Relaxed structures from a DFT study of Si(nPr)(OMe)3 adsorbed on β-Si3N4(0001) with 6.0 F and 6.0 NH per nm²

They can include metastable forms and reference structures, such as a clean host or a free molecule. Learned potentials proposed many of the starting structures, and made any amorphous part.

A slab (C6F9H43N60O3Si46), relaxed in r2SCAN+rVV10 with the first 60 atoms held:
167
Lattice="13.1581 0 0 -6.5791 11.3953 0 0 0 32" pbc="T T F"
H 10.907 0.976 5
H 6.859 1.361 5
H 1.971 1.461 5
H 4.328 4.775 5
H 0.28 5.159 5
H 8.55 5.26 5
H -2.251 8.573 5
H 6.859 8.957 5
H 1.971 9.058 5
H 4.546 1.866 5.36
H -0.657 2.727 5.36
H 9.268 3.005 5.359
H -2.033 5.664 5.36
H 5.922 6.525 5.36
H 2.689 6.803 5.359
H 4.546 9.463 5.36
H -0.657 10.323 5.36
H -3.89 10.602 5.359
N 8.772 0 6.197
Si 10.487 0.212 6.197
Si 7.731 1.379 6.197
Si 1.52 2.207 6.197
N -0.203 2.392 6.197
N 4.609 2.426 6.197
N 8.752 2.779 6.197
N 2.193 3.798 6.197
Si 3.908 4.011 6.197
Si 1.152 5.177 6.197
Si 8.099 6.006 6.197
N -1.97 6.225 6.197
N 6.376 6.191 6.197
N 2.173 6.577 6.197
N -4.386 7.597 6.197
Si -2.672 7.809 6.197
Si 7.731 8.975 6.197
Si 1.52 9.804 6.197
N -0.203 9.989 6.197
N 4.609 10.023 6.197
N -4.406 10.375 6.197
N 4.386 0 7.649
N 10.985 1.02 7.649
N 1.97 1.372 7.649
N 6.782 1.406 7.649
Si 5.059 1.591 7.649
Si -1.152 2.42 7.649
Si 9.251 3.586 7.649
N -2.193 3.799 7.649
N 4.406 4.818 7.649
N 0.203 5.205 7.649
N 8.549 5.171 7.649
Si -1.52 5.389 7.649
Si 5.427 6.218 7.649
Si 2.672 7.384 7.649
N 4.386 7.597 7.649
N -2.173 8.617 7.649
N 1.97 8.969 7.649
N 6.782 9.003 7.649
Si 5.059 9.188 7.649
Si -1.152 10.017 7.649
Si -3.908 11.183 7.649
N 8.773 -0.001 9.105
Si 10.49 0.199 9.092
Si 7.741 1.385 9.091
Si 1.509 2.213 9.091
N -0.22 2.388 9.105
N 4.622 2.418 9.102
N 8.756 2.795 9.104
N 2.193 3.8 9.104
Si 3.911 4.002 9.092
Si 1.16 5.186 9.093
Si 8.085 6.009 9.093
N -1.958 6.214 9.104
N 6.358 6.184 9.106
N 2.177 6.593 9.105
N 8.771 7.597 9.104
Si -2.671 7.798 9.091
Si 7.736 8.982 9.094
Si 1.51 9.806 9.092
N -0.217 9.984 9.102
N 4.622 10.01 9.108
N -4.404 10.39 9.102
N 10.95 1.023 10.537
N 1.992 1.398 10.534
N 6.796 1.374 10.536
N 4.374 4.823 10.537
N 0.215 5.175 10.539
N 8.569 5.198 10.538
N -2.207 8.624 10.534
N 1.99 8.992 10.538
N 6.795 8.975 10.541
Si 5.079 1.588 10.564
Si -1.166 2.404 10.57
Si 9.242 3.605 10.571
Si -1.502 5.388 10.571
Si 5.421 6.205 10.582
Si 2.669 7.4 10.572
Si 5.076 9.186 10.582
Si -1.166 10.005 10.562
Si -3.911 11.202 10.562
N 4.387 0.002 10.658
N -2.194 3.799 10.676
N 4.388 7.596 10.67
N -0.145 2.349 11.946
N 4.607 2.49 11.94
N 8.687 2.743 11.946
N -1.964 6.301 11.945
N 2.121 6.538 11.949
N -0.149 9.965 11.936
N -4.452 10.344 11.938
Si 10.468 0.217 11.978
Si 7.729 1.348 11.981
Si 1.541 2.215 11.979
Si 3.88 4.017 11.972
Si 1.152 5.152 11.982
Si 8.118 6.025 11.98
N 6.434 6.163 11.96
Si -2.693 7.828 11.98
Si 7.736 8.959 11.982
Si 1.535 9.813 11.979
N 4.607 10.084 11.963
N 2.188 3.793 12.13
N -4.384 7.602 12.135
N 2.193 11.391 12.141
H 4.621 1.961 12.803
H -0.611 2.595 12.81
H 9.153 3.01 12.804
H -1.957 5.77 12.808
H 5.994 6.476 12.829
H 2.597 6.799 12.806
H 4.62 9.557 12.839
H -0.618 10.191 12.804
H -4.017 10.635 12.804
F 10.919 1.085 13.245
F 8.649 5.203 13.245
F 6.773 1.333 13.26
F 2.038 1.398 13.257
F 4.333 4.834 13.258
F 0.194 5.127 13.259
F -2.23 8.667 13.257
F 1.98 8.984 13.261
F 6.807 8.977 13.268
H 6.585 4.863 14.54
O 5.693 6.687 14.815
H 3.579 10.812 14.776
O 4.405 8.932 14.852
H 2.9 5.651 15.153
H 2.085 7.202 15.187
C 6.185 5.458 15.357
C 3.665 9.984 15.477
H 2.659 9.647 15.741
H 5.382 4.89 15.835
C 2.461 6.395 15.827
Si 4.949 7.735 15.836
H 0.538 5.385 15.9
H 7.819 8.339 15.911
H 6.98 9.899 15.998
H 6.979 5.647 16.085
H 4.176 10.343 16.376
C 7.202 8.98 16.549
C 1.297 5.769 16.585
C 3.55 6.947 16.758
O 6.003 8.316 16.939
H 1.64 4.941 17.21
H 0.821 6.503 17.241
H 3.934 6.151 17.406
H 3.118 7.688 17.441
H 7.758 9.227 17.452

A slab (C6F9H43N60O3Si46), relaxed in r2SCAN+rVV10 with the first 60 atoms held:
167
Lattice="13.1581 0 0 -6.5791 11.3953 0 0 0 32" pbc="T T F"
H 10.907 0.976 5
H 6.859 1.361 5
H 1.971 1.461 5
H 4.328 4.775 5
H 0.28 5.159 5
H 8.55 5.26 5
H -2.251 8.573 5
H 6.859 8.957 5
H 1.971 9.058 5
H 4.546 1.866 5.36
H -0.657 2.727 5.36
H 9.268 3.005 5.359
H -2.033 5.664 5.36
H 5.922 6.525 5.36
H 2.689 6.803 5.359
H 4.546 9.463 5.36
H -0.657 10.323 5.36
H -3.89 10.602 5.359
N 8.772 0 6.197
Si 10.487 0.212 6.197
Si 7.731 1.379 6.197
Si 1.52 2.207 6.197
N -0.203 2.392 6.197
N 4.609 2.426 6.197
N 8.752 2.779 6.197
N 2.193 3.798 6.197
Si 3.908 4.011 6.197
Si 1.152 5.177 6.197
Si 8.099 6.006 6.197
N -1.97 6.225 6.197
N 6.376 6.191 6.197
N 2.173 6.577 6.197
N -4.386 7.597 6.197
Si -2.672 7.809 6.197
Si 7.731 8.975 6.197
Si 1.52 9.804 6.197
N -0.203 9.989 6.197
N 4.609 10.023 6.197
N -4.406 10.375 6.197
N 4.386 0 7.649
N 10.985 1.02 7.649
N 1.97 1.372 7.649
N 6.782 1.406 7.649
Si 5.059 1.591 7.649
Si -1.152 2.42 7.649
Si 9.251 3.586 7.649
N -2.193 3.799 7.649
N 4.406 4.818 7.649
N 0.203 5.205 7.649
N 8.549 5.171 7.649
Si -1.52 5.389 7.649
Si 5.427 6.218 7.649
Si 2.672 7.384 7.649
N 4.386 7.597 7.649
N -2.173 8.617 7.649
N 1.97 8.969 7.649
N 6.782 9.003 7.649
Si 5.059 9.188 7.649
Si -1.152 10.017 7.649
Si -3.908 11.183 7.649
N 8.771 0 9.104
Si 10.488 0.201 9.091
Si 7.736 1.386 9.092
Si 1.51 2.21 9.093
N -0.218 2.388 9.101
N 4.623 2.415 9.106
N 8.753 2.795 9.102
N 2.194 3.798 9.104
Si 3.911 3.998 9.093
Si 1.161 5.183 9.092
Si 8.088 6.012 9.092
N -1.959 6.215 9.102
N 6.36 6.186 9.104
N 2.177 6.593 9.104
N -4.385 7.598 9.106
Si -2.669 7.8 9.092
Si 7.741 8.986 9.093
Si 1.508 9.808 9.093
N -0.219 9.984 9.104
N 4.621 10.011 9.105
N -4.402 10.393 9.107
N 10.951 1.026 10.534
N 1.988 1.398 10.538
N 6.793 1.377 10.538
N 4.373 4.823 10.538
N 0.213 5.172 10.535
N 8.57 5.199 10.537
N -2.203 8.623 10.537
N 1.99 8.994 10.539
N 6.798 8.971 10.539
Si 5.074 1.593 10.581
Si -1.167 2.408 10.562
Si 9.242 3.605 10.566
Si -1.503 5.383 10.563
Si 5.416 6.202 10.571
Si 2.664 7.401 10.571
Si 5.081 9.184 10.571
Si -1.164 10.008 10.571
Si -3.915 11.2 10.581
N 4.386 0.003 10.669
N 10.961 3.798 10.659
N 4.387 7.596 10.676
N -0.154 2.37 11.937
N 8.695 2.745 11.942
N 6.44 6.154 11.946
N -1.975 6.284 11.937
N 2.104 6.545 11.946
N -0.144 9.964 11.948
N 4.618 10.095 11.946
Si 10.47 0.227 11.979
Si 7.737 1.35 11.974
Si 1.531 2.222 11.978
N 4.604 2.491 11.959
Si 3.883 4.019 11.98
Si 1.146 5.15 11.98
Si 8.127 6.021 11.981
Si -2.684 7.819 11.979
Si 7.737 8.96 11.982
Si 1.542 9.817 11.982
N -4.457 10.345 11.961
N 2.188 3.799 12.134
N -4.38 7.601 12.144
N 2.201 11.393 12.129
H 4.541 1.953 12.827
H -0.62 2.601 12.805
H 9.15 3.019 12.804
H -1.936 5.765 12.805
H 5.975 6.423 12.805
H 2.561 6.815 12.808
H 4.639 9.57 12.811
H -0.61 10.249 12.802
H -4.018 10.63 12.839
F 4.33 4.888 13.246
F 10.928 1.066 13.257
F 6.803 1.324 13.26
F 1.982 1.401 13.257
F 0.188 5.132 13.257
F 8.618 5.2 13.261
F -2.186 8.62 13.261
F 6.766 8.92 13.252
F 2.036 9.002 13.263
H 5.768 3.177 14.538
H -4.128 8.851 14.732
O 4.462 1.618 14.794
O -3.42 10.775 14.831
H 0.105 11.151 15.327
C 5.246 2.678 15.351
H -0.843 9.644 15.404
C -4.078 9.667 15.45
H 0.97 1.291 15.744
H 1.921 2.749 15.737
H -5.094 9.944 15.745
Si 3.866 0.484 15.82
H 4.601 3.404 15.855
C -0.45 10.48 15.991
H 5.983 2.292 16.061
H -3.528 9.316 16.33
C 1.527 1.97 16.397
H 0.232 10.091 16.747
O -1.5 11.176 16.66
H -0.236 3.126 16.934
C 2.691 1.212 17.05
C 0.583 2.591 17.419
H 2.307 0.416 17.698
H 3.25 1.881 17.715
H 0.149 1.824 18.065
H 1.114 3.299 18.06

A slab (C6F9H43N60O3Si46), relaxed in r2SCAN+rVV10 with the first 60 atoms held:
167
Lattice="13.1581 0 0 -6.5791 11.3953 0 0 0 32" pbc="T T F"
H 10.907 0.976 5
H 6.859 1.361 5
H 1.971 1.461 5
H 4.328 4.775 5
H 0.28 5.159 5
H 8.55 5.26 5
H -2.251 8.573 5
H 6.859 8.957 5
H 1.971 9.058 5
H 4.546 1.866 5.36
H -0.657 2.727 5.36
H 9.268 3.005 5.359
H -2.033 5.664 5.36
H 5.922 6.525 5.36
H 2.689 6.803 5.359
H 4.546 9.463 5.36
H -0.657 10.323 5.36
H -3.89 10.602 5.359
N 8.772 0 6.197
Si 10.487 0.212 6.197
Si 7.731 1.379 6.197
Si 1.52 2.207 6.197
N -0.203 2.392 6.197
N 4.609 2.426 6.197
N 8.752 2.779 6.197
N 2.193 3.798 6.197
Si 3.908 4.011 6.197
Si 1.152 5.177 6.197
Si 8.099 6.006 6.197
N -1.97 6.225 6.197
N 6.376 6.191 6.197
N 2.173 6.577 6.197
N -4.386 7.597 6.197
Si -2.672 7.809 6.197
Si 7.731 8.975 6.197
Si 1.52 9.804 6.197
N -0.203 9.989 6.197
N 4.609 10.023 6.197
N -4.406 10.375 6.197
N 4.386 0 7.649
N 10.985 1.02 7.649
N 1.97 1.372 7.649
N 6.782 1.406 7.649
Si 5.059 1.591 7.649
Si -1.152 2.42 7.649
Si 9.251 3.586 7.649
N -2.193 3.799 7.649
N 4.406 4.818 7.649
N 0.203 5.205 7.649
N 8.549 5.171 7.649
Si -1.52 5.389 7.649
Si 5.427 6.218 7.649
Si 2.672 7.384 7.649
N 4.386 7.597 7.649
N -2.173 8.617 7.649
N 1.97 8.969 7.649
N 6.782 9.003 7.649
Si 5.059 9.188 7.649
Si -1.152 10.017 7.649
Si -3.908 11.183 7.649
N 8.771 -0.001 9.105
Si 10.488 0.202 9.092
Si 7.739 1.385 9.092
Si 1.51 2.212 9.092
N -0.219 2.388 9.105
N 4.62 2.416 9.102
N 8.756 2.794 9.104
N 2.193 3.799 9.104
Si 3.91 4.002 9.091
Si 1.16 5.186 9.093
Si 8.086 6.01 9.093
N -1.958 6.214 9.104
N 6.358 6.185 9.109
N 2.177 6.594 9.108
N -4.386 7.597 9.102
Si -2.67 7.798 9.091
Si 7.739 8.982 9.09
Si 1.51 9.806 9.094
N -0.218 9.984 9.104
N 4.62 10.013 9.1
N -4.403 10.391 9.103
N 10.95 1.027 10.536
N 1.993 1.398 10.536
N 6.791 1.374 10.536
N 4.371 4.825 10.536
N 0.215 5.173 10.537
N 8.573 5.199 10.536
N -2.209 8.625 10.535
N 1.991 8.993 10.539
N 6.791 8.971 10.53
Si 5.075 1.586 10.566
Si -1.164 2.406 10.571
Si 9.243 3.605 10.57
Si -1.502 5.389 10.571
Si 5.42 6.204 10.584
Si 2.664 7.398 10.581
Si 5.075 9.184 10.565
Si -1.164 10.002 10.568
Si -3.915 11.199 10.568
N -2.193 3.8 10.675
N 4.386 7.596 10.677
N -2.194 11.394 10.668
N -0.145 2.346 11.947
N 4.604 2.491 11.94
N 8.685 2.747 11.945
N -1.966 6.301 11.945
N -0.146 9.953 11.945
N 4.6 10.094 11.935
N -4.472 10.342 11.942
Si 10.459 0.23 11.978
Si 7.724 1.354 11.981
Si 1.542 2.216 11.98
Si 3.88 4.021 11.972
Si 1.149 5.154 11.983
Si 8.122 6.019 11.982
N 6.436 6.148 11.963
N 2.113 6.544 11.963
Si -2.695 7.828 11.979
Si 7.726 8.948 11.973
Si 1.541 9.816 11.982
N 8.767 0.003 12.134
N 2.188 3.797 12.134
N -4.387 7.599 12.13
H 4.62 1.965 12.804
H -0.61 2.593 12.812
H 9.141 3.02 12.807
H -1.96 5.77 12.807
H 5.997 6.402 12.848
H 2.558 6.82 12.836
H 4.531 9.528 12.772
H -0.614 10.187 12.811
H -4.031 10.622 12.809
F 0.175 5.113 13.248
F 8.655 5.2 13.245
F 6.764 8.934 13.238
F 10.918 1.071 13.255
F 6.767 1.339 13.258
F 2.043 1.401 13.258
F 4.345 4.842 13.251
F -2.237 8.67 13.255
F 2.041 9.008 13.258
H 6.65 4.624 14.571
H 4.784 9.365 14.615
H 6.497 11.189 14.737
H 2.536 4.963 14.881
O 5.868 6.456 15.069
O 3.185 6.91 15.183
C 6.236 5.125 15.444
H 1.324 6.112 15.483
C 2.368 5.806 15.555
H 7.061 8.972 15.741
C 4.906 9.078 15.662
H 5.376 4.554 15.8
Si 4.655 7.255 15.821
C 6.5 11.048 15.821
H 0.88 0.008 16.203
H 12.293 0.288 16.237
H 6.988 5.162 16.235
H 4.087 9.583 16.188
C 6.262 9.583 16.169
H 2.578 5.48 16.578
H 6.319 9.442 17.254
O 4.703 6.745 17.381
H 2.854 7.493 18.009
C 3.872 7.32 18.376
H 4.283 8.274 18.721
H 3.825 6.635 19.223

A slab (C6F9H43N60O3Si46), relaxed in r2SCAN+rVV10 with the first 60 atoms held:
167
Lattice="13.1581 0 0 -6.5791 11.3953 0 0 0 32" pbc="T T F"
H 10.907 0.976 5
H 6.859 1.361 5
H 1.971 1.461 5
H 4.328 4.775 5
H 0.28 5.159 5
H 8.55 5.26 5
H -2.251 8.573 5
H 6.859 8.957 5
H 1.971 9.058 5
H 4.546 1.866 5.36
H -0.657 2.727 5.36
H 9.268 3.005 5.359
H -2.033 5.664 5.36
H 5.922 6.525 5.36
H 2.689 6.803 5.359
H 4.546 9.463 5.36
H -0.657 10.323 5.36
H -3.89 10.602 5.359
N 8.772 0 6.197
Si 10.487 0.212 6.197
Si 7.731 1.379 6.197
Si 1.52 2.207 6.197
N -0.203 2.392 6.197
N 4.609 2.426 6.197
N 8.752 2.779 6.197
N 2.193 3.798 6.197
Si 3.908 4.011 6.197
Si 1.152 5.177 6.197
Si 8.099 6.006 6.197
N -1.97 6.225 6.197
N 6.376 6.191 6.197
N 2.173 6.577 6.197
N -4.386 7.597 6.197
Si -2.672 7.809 6.197
Si 7.731 8.975 6.197
Si 1.52 9.804 6.197
N -0.203 9.989 6.197
N 4.609 10.023 6.197
N -4.406 10.375 6.197
N 4.386 0 7.649
N 10.985 1.02 7.649
N 1.97 1.372 7.649
N 6.782 1.406 7.649
Si 5.059 1.591 7.649
Si -1.152 2.42 7.649
Si 9.251 3.586 7.649
N -2.193 3.799 7.649
N 4.406 4.818 7.649
N 0.203 5.205 7.649
N 8.549 5.171 7.649
Si -1.52 5.389 7.649
Si 5.427 6.218 7.649
Si 2.672 7.384 7.649
N 4.386 7.597 7.649
N -2.173 8.617 7.649
N 1.97 8.969 7.649
N 6.782 9.003 7.649
Si 5.059 9.188 7.649
Si -1.152 10.017 7.649
Si -3.908 11.183 7.649
Si 10.489 0.2 9.093
Si 7.74 1.385 9.091
Si 1.509 2.212 9.092
N -0.22 2.387 9.105
N 4.619 2.415 9.102
N 8.756 2.795 9.104
N 2.192 3.799 9.104
Si 3.909 4.001 9.089
Si 1.16 5.187 9.093
Si 8.086 6.01 9.092
N -1.958 6.214 9.104
N 6.359 6.186 9.107
N 2.176 6.595 9.106
N -4.387 7.597 9.105
Si -2.671 7.798 9.092
Si 7.737 8.982 9.093
Si 1.51 9.805 9.093
N -0.218 9.982 9.103
N 4.621 10.012 9.105
N -4.404 10.39 9.103
N 2.193 11.394 9.104
N 10.951 1.024 10.538
N 1.993 1.397 10.536
N 6.793 1.374 10.534
N 4.372 4.823 10.53
N 0.215 5.175 10.538
N 8.571 5.199 10.537
N -2.209 8.622 10.537
N 1.989 8.993 10.539
N 6.791 8.973 10.538
Si 5.077 1.584 10.564
Si -1.164 2.404 10.571
Si 9.243 3.606 10.57
Si -1.501 5.388 10.571
Si 5.418 6.205 10.581
Si 2.663 7.397 10.582
Si 5.073 9.183 10.573
Si -1.164 10.001 10.567
Si -3.913 11.199 10.566
N -2.193 3.799 10.675
N 4.384 7.595 10.671
N -2.193 11.393 10.664
N -0.144 2.347 11.947
N 4.606 2.488 11.938
N 8.686 2.748 11.944
N -1.969 6.299 11.946
N -0.147 9.957 11.943
N 4.602 10.088 11.95
N -4.461 10.341 11.941
Si 10.463 0.225 11.982
Si 7.727 1.355 11.978
Si 1.543 2.215 11.98
Si 3.881 4.015 11.962
Si 1.154 5.154 11.981
Si 8.114 6.019 11.98
N 6.431 6.157 11.96
N 2.119 6.541 11.961
Si -2.698 7.826 11.981
Si 7.726 8.954 11.982
Si 1.541 9.82 11.979
N 8.769 0.006 12.13
N 2.19 3.794 12.134
N 8.768 7.599 12.142
H 4.638 1.97 12.808
H -0.608 2.599 12.81
H 9.137 3.023 12.807
H -1.966 5.764 12.805
H 5.975 6.398 12.842
H 2.612 6.765 12.828
H 4.585 9.542 12.804
H -0.612 10.21 12.806
H -4.025 10.629 12.807
F 4.36 4.843 13.23
F 0.18 5.107 13.248
F 8.639 5.193 13.245
F 10.919 1.07 13.257
F 6.77 1.337 13.256
F 2.042 1.399 13.259
F -2.234 8.662 13.26
F 2.029 9.022 13.263
F 6.782 8.967 13.263
H 1.032 7.292 14.673
O 5.592 6.667 14.916
O 3.023 6.853 14.853
H 5.743 3.783 14.97
H 7.495 7.412 15.05
H 4.205 1.817 15.258
H 7.356 5.673 15.383
C 1.706 6.856 15.409
H 3.247 4.087 15.476
C 6.883 6.646 15.527
H 1.37 5.838 15.632
Si 4.252 6.262 15.774
H 5.83 1.461 15.859
C 5.284 3.567 15.94
C 4.948 2.083 16.017
C 4.044 4.451 16.137
H 1.67 7.451 16.325
H 6.821 6.856 16.599
H 6.036 3.812 16.697
H 5.328 8.796 16.799
H 3.561 8.944 16.786
H 4.517 1.827 16.988
H 3.666 4.337 17.159
O 4.285 7.037 17.218
C 4.406 8.454 17.279
H 4.423 8.747 18.328

The free adsorbate (C6H16O3Si), relaxed in r2SCAN+rVV10:
26
C6H16O3Si
Si 0.587 0.325 -0.194
C -3.042 -1.669 0.612
C -1.899 -1.032 -0.167
C -0.806 -0.46 0.742
H -3.81 -2.069 -0.053
H -2.679 -2.488 1.237
H -3.517 -0.939 1.272
H -1.461 -1.77 -0.847
H -2.292 -0.237 -0.811
H -1.235 0.28 1.428
H -0.401 -1.249 1.387
C -0.593 2.663 -0.669
O 0.091 1.531 -1.178
H -1.608 2.402 -0.351
H -0.659 3.405 -1.464
H -0.065 3.106 0.183
C 2.846 1.532 0.571
O 1.641 0.873 0.934
H 3.359 1.829 1.485
H 3.5 0.871 -0.005
H 2.645 2.425 -0.029
C 1.9 -1.912 -0.792
O 1.312 -0.701 -1.237
H 1.135 -2.645 -0.516
H 2.494 -2.322 -1.609
H 2.555 -1.751 0.071
